Relaxed point defects in AsLaBa2Zr3O8 (Pmma)

Each is one defect in a periodic cell, named by the atoms that it adds and removes. Nearby atoms may have rearranged, and its site needn't be the most stable one. Unless it was free, the lattice is the bulk crystal's, which may come from another functional.

One interstitial H atom (As8Ba16HLa8O64Zr24, charge +1), loosely relaxed in r2SCAN:
121
Lattice="8.3972 -8.3475 0 8.3972 8.3475 0 0 0 14.0018" pbc="T T T"
As 4.201 -4.169 0
As 8.396 -4.178 0
As 4.262 0 0.006
As 8.384 0 0.007
As 16.79 0.001 0.001
As 4.199 4.171 0.001
As 8.397 4.179 0.001
La 2.106 -2.073 1.004
La 2.107 2.074 1.003
La 10.513 -2.138 1.056
La 10.512 2.138 1.055
O 10.503 -4.178 2.598
O 2.109 0.001 2.593
O 10.491 0.001 2.572
O 10.504 4.179 2.597
O 8.615 -6.262 2.812
Zr 4.287 -4.161 2.786
Zr 8.321 -4.184 2.786
O 3.999 -2.084 2.813
O 8.618 -2.09 2.826
O 12.38 -2.091 2.814
Zr 4.291 0.001 2.778
Zr 12.67 0.001 2.792
Zr 16.72 0.001 2.779
O 3.999 2.085 2.814
O 8.62 2.092 2.824
O 12.381 2.091 2.815
Zr 4.287 4.162 2.786
Zr 8.321 4.186 2.786
O 8.615 6.264 2.813
Zr 8.361 0.001 2.858
O 6.327 0.002 3.044
O 6.303 -4.176 3.077
O 14.689 0 3.056
O 6.303 4.178 3.078
Ba 6.3 -6.262 4.928
O 8.499 -4.18 4.887
O 12.5 -4.178 4.886
Ba 2.101 -2.08 4.904
Ba 6.292 -2.096 4.928
Ba 10.51 -2.114 4.929
O 0.091 0.001 4.883
O 4.121 0.001 4.881
O 8.525 0.002 4.896
O 12.483 0 4.881
Ba 2.101 2.081 4.904
Ba 6.292 2.097 4.929
Ba 10.511 2.116 4.929
O 8.499 4.18 4.887
O 12.5 4.181 4.886
Ba 6.301 6.264 4.929
O 6.297 -4.171 6.914
O 6.302 0.001 6.902
O 14.691 0.001 6.916
O 6.297 4.173 6.915
Zr 8.396 -8.347 7.001
O 8.396 -6.261 7.003
Zr 4.198 -4.172 7.001
Zr 8.397 -4.177 7.002
O 4.201 -2.085 7.004
O 8.397 -2.085 7.001
O 12.592 -2.086 6.997
Zr 4.201 0.001 6.997
Zr 8.398 0.001 7
Zr 12.593 0.001 7.002
O 4.201 2.087 7.004
O 8.397 2.086 7.002
O 12.593 2.087 6.996
Zr 4.198 4.174 7.002
Zr 8.397 4.179 7.002
O 8.396 6.263 7.002
O 10.497 -4.171 7.088
O 2.102 0.001 7.081
O 10.492 0.001 7.102
O 10.497 4.172 7.088
O 4.294 -4.178 9.115
O 8.295 -4.176 9.116
Ba 2.096 -2.082 9.073
Ba 6.281 -2.11 9.076
Ba 10.502 -2.097 9.074
Ba 14.694 -2.084 9.095
O 4.304 0.001 9.118
O 8.273 0.001 9.108
O 12.678 0.001 9.118
O 16.7 0.001 9.119
Ba 2.096 2.084 9.074
Ba 6.281 2.112 9.076
Ba 10.502 2.099 9.074
Ba 14.694 2.085 9.096
O 4.294 4.179 9.116
O 8.295 4.178 9.117
O 10.491 -4.177 10.926
O 2.1 0.001 10.945
O 10.491 4.178 10.926
O 10.471 0.001 10.957
Zr 8.433 0.001 11.142
O 8.176 -6.261 11.19
Zr 8.473 -4.182 11.217
Zr 12.508 -4.164 11.217
O 4.412 -2.09 11.187
O 8.176 -2.088 11.184
O 12.798 -2.085 11.186
Zr 0.071 0.001 11.224
Zr 4.12 0.001 11.214
Zr 12.509 0.001 11.213
O 4.411 2.091 11.187
O 8.176 2.089 11.185
O 12.798 2.087 11.186
Zr 8.473 4.184 11.218
Zr 12.507 4.166 11.216
O 8.176 6.263 11.19
O 6.291 -4.173 11.406
O 6.3 0.001 11.412
O 14.684 0 11.408
O 6.291 4.175 11.405
La 6.285 -2.125 12.952
La 14.686 -2.079 12.996
La 6.285 2.129 12.952
La 14.685 2.08 12.995
H 9.92 0 13.612
As 12.542 0 13.993

One interstitial H atom (As8Ba16HLa8O64Zr24, charge -1), loosely relaxed in r2SCAN:
121
Lattice="8.3972 -8.3475 0 8.3972 8.3475 0 0 0 14.0018" pbc="T T T"
As 8.362 -4.166 0
As 8.397 0.005 0
As 12.549 -0.002 -0.001
As 8.381 4.148 0.011
As 16.633 -0.099 0.118
La 2.013 1.98 0.775
La 10.484 -2.095 1.013
La 10.491 2.086 1.021
La 10.479 6.234 1.047
O 10.485 -4.156 2.618
O 2.091 -0.021 2.598
O 10.484 -0.005 2.614
O 10.487 4.162 2.614
O 8.58 -6.271 2.815
Zr 4.274 -4.179 2.782
Zr 8.332 -4.195 2.771
O 3.982 -2.099 2.822
O 8.592 -2.09 2.813
O 12.376 -2.09 2.8
Zr 4.256 0.006 2.775
Zr 8.313 -0.009 2.781
Zr 12.665 -0.011 2.779
Zr 16.712 -0.006 2.816
O 4.014 2.075 2.829
O 8.594 2.079 2.819
O 12.379 2.081 2.816
Zr 4.242 4.144 2.756
Zr 8.3 4.166 2.785
O 8.603 6.24 2.859
O 6.296 -4.181 3.069
O 6.288 -0.009 3.066
O 14.678 -0.002 3.109
O 6.28 4.172 3.063
Ba 6.306 -6.266 4.935
O 8.492 -4.175 4.881
O 12.49 -4.171 4.878
Ba 6.297 -2.088 4.912
Ba 10.495 -2.092 4.9
O 0.105 0 4.905
O 4.088 -0.009 4.88
O 8.5 0.004 4.885
O 12.481 -0.007 4.888
Ba 2.092 2.079 4.876
Ba 6.282 2.084 4.917
Ba 10.493 2.089 4.905
O 8.477 4.156 4.892
O 12.502 4.168 4.883
Ba 6.292 6.254 4.929
Ba 10.492 6.261 4.919
O 6.296 -4.17 6.905
O 6.303 0 6.882
O 14.694 0 6.918
O 6.296 4.167 6.91
O 8.402 -6.252 6.995
Zr 8.397 -4.172 6.996
Zr 12.598 -4.168 6.996
O 4.201 -2.09 6.995
O 8.398 -2.085 6.995
O 12.594 -2.085 7.003
Zr 4.204 -0.001 7.006
Zr 8.395 0.001 6.995
Zr 12.596 -0.001 6.999
O 4.194 2.089 6.991
O 8.395 2.087 7.016
O 12.594 2.085 6.992
Zr 8.391 4.173 6.999
Zr 12.596 4.17 6.999
O 8.395 6.261 7.006
Zr 8.402 -8.339 7.062
O 10.496 -4.167 7.088
O 2.109 -0.001 7.098
O 10.495 0.004 7.095
O 10.493 4.16 7.063
O 4.286 -4.175 9.11
O 8.296 -4.164 9.109
Ba 6.3 -2.084 9.092
Ba 10.5 -2.079 9.081
Ba 14.738 -2.034 9.149
O 4.377 0.021 9.102
O 8.292 -0.002 9.113
O 12.698 0.009 9.116
O 16.707 0.043 9.138
Ba 2.108 2.091 9.058
Ba 6.306 2.102 9.097
Ba 10.49 2.096 9.082
Ba 14.707 2.068 9.101
O 4.291 4.166 9.108
O 8.305 4.199 9.119
Ba 10.472 6.245 9.066
O 2.155 -0.128 10.752
O 10.486 -4.168 10.912
O 10.5 0.014 10.928
O 10.495 4.167 10.933
O 8.06 -6.226 11.143
Zr 8.464 -4.169 11.215
Zr 12.509 -4.175 11.212
O 4.418 -2.08 11.179
O 8.192 -2.083 11.187
O 12.775 -2.086 11.166
Zr 4.122 0.005 11.212
Zr 8.477 0.015 11.214
Zr 12.538 0.003 11.219
O 4.417 2.088 11.176
O 8.185 2.096 11.194
O 12.803 2.098 11.184
Zr 8.474 4.225 11.232
Zr 12.519 4.19 11.211
O 8.244 6.293 11.245
O 6.281 -4.139 11.396
O 6.305 -0.001 11.398
O 14.689 -0.004 11.437
Zr 0.242 0.137 11.406
O 6.298 4.192 11.375
H 1.539 1.33 12.533
La 6.292 -2.087 12.98
La 14.681 -2.069 12.963
La 6.298 2.086 12.979
La 14.643 2.084 12.983
As 12.575 -4.184 13.985
As 4.212 -0.046 13.998
As 12.57 4.179 13.998
